Relaxed structures: P63/mmc Pr(0001) on C2/m NbSb2(10-1)

6 cells of Pr(0001) on 2 of NbSb2(10-1), with [11-20] along [010]; the film is strained by −1.9% and −2.4% in the plane and +3.1% along its normal. The learned potential PET-MAD placed the film on the substrate, for up to three pairs of terminations. DFT then relaxed up to 6 Å on each side of the interface, with the rest of the substrate held and the rest of the film rigid, and the same atoms of each slab alone.

The interface (Nb12Pr24Sb24), relaxed in r2SCAN+rVV10:
60
Lattice="3.6578 0 0 0 18.8983 0 0 0 35.84" pbc="T T F"
Sb 1.832 2.595 6.987
Sb 1.832 12.044 6.987
Sb 1.834 6.398 7.477
Sb 1.834 15.847 7.477
Nb 3.656 4.447 8.41
Nb 3.656 13.896 8.41
Nb 0.001 1.426 8.944
Nb 0.001 10.875 8.944
Sb 1.833 8.643 9.269
Sb 1.833 18.093 9.269
Sb 1.83 3.189 10.255
Sb 1.83 12.638 10.255
Sb 3.657 5.905 10.868
Sb 3.657 15.354 10.868
Sb 0.001 0.344 11.579
Sb 0.001 9.793 11.579
Nb 1.829 7.701 12.16
Nb 1.829 17.15 12.16
Nb 1.846 4.638 12.84
Nb 1.81 14.087 12.838
Sb 0.045 2.523 13.374
Sb 3.611 11.975 13.369
Sb 3.633 6.508 14.105
Sb 0.023 15.957 14.103
Sb 1.697 9.148 14.738
Sb 1.957 18.598 14.741
Sb 1.932 3.666 15.621
Sb 1.725 13.114 15.617
Nb 3.509 10.968 16.045
Nb 0.145 1.52 16.055
Nb 3.46 7.965 16.676
Nb 0.195 17.406 16.677
Sb 1.582 5.977 17.375
Sb 2.075 15.418 17.377
Sb 1.585 9.807 17.945
Sb 2.068 0.343 17.951
Pr 2.704 3.53 18.88
Pr 0.881 13 18.86
Pr 1.197 7.288 20.158
Pr 2.43 16.712 20.162
Pr 0.389 0.871 20.479
Pr 3.256 10.325 20.47
Pr 0.988 4.06 22.543
Pr 2.618 13.508 22.538
Pr 2.869 7.231 23.208
Pr 0.744 16.676 23.193
Pr 1.117 10.449 23.341
Pr 2.495 1.016 23.353
Pr 2.742 2.961 26.204
Pr 0.913 6.111 26.204
Pr 2.742 9.261 26.204
Pr 0.913 12.41 26.204
Pr 2.742 15.56 26.204
Pr 0.913 18.71 26.204
Pr 0.902 1.896 29.091
Pr 2.731 5.046 29.091
Pr 0.902 8.196 29.091
Pr 2.731 11.345 29.091
Pr 0.902 14.495 29.091
Pr 2.731 17.645 29.091

The strained slab of P63/mmc Pr(0001) alone (Pr24), relaxed in r2SCAN+rVV10:
24
Lattice="3.6578 0 0 0 18.8983 0 0 0 22.4" pbc="T T F"
Pr 1.928 3.099 6.744
Pr 0.097 6.258 6.737
Pr 1.925 9.397 6.743
Pr 0.098 12.558 6.736
Pr 1.925 15.698 6.742
Pr 0.1 18.858 6.739
Pr 1.928 0.843 9.639
Pr 0.098 3.995 9.627
Pr 1.928 7.144 9.638
Pr 0.096 10.295 9.625
Pr 1.929 13.444 9.636
Pr 0.098 16.594 9.625
Pr 1.937 3.076 12.788
Pr 0.108 6.226 12.788
Pr 1.937 9.376 12.788
Pr 0.108 12.525 12.788
Pr 1.937 15.675 12.788
Pr 0.108 18.825 12.788
Pr 0.097 2.011 15.676
Pr 1.926 5.161 15.676
Pr 0.097 8.311 15.676
Pr 1.926 11.46 15.676
Pr 0.097 14.61 15.676
Pr 1.926 17.76 15.676
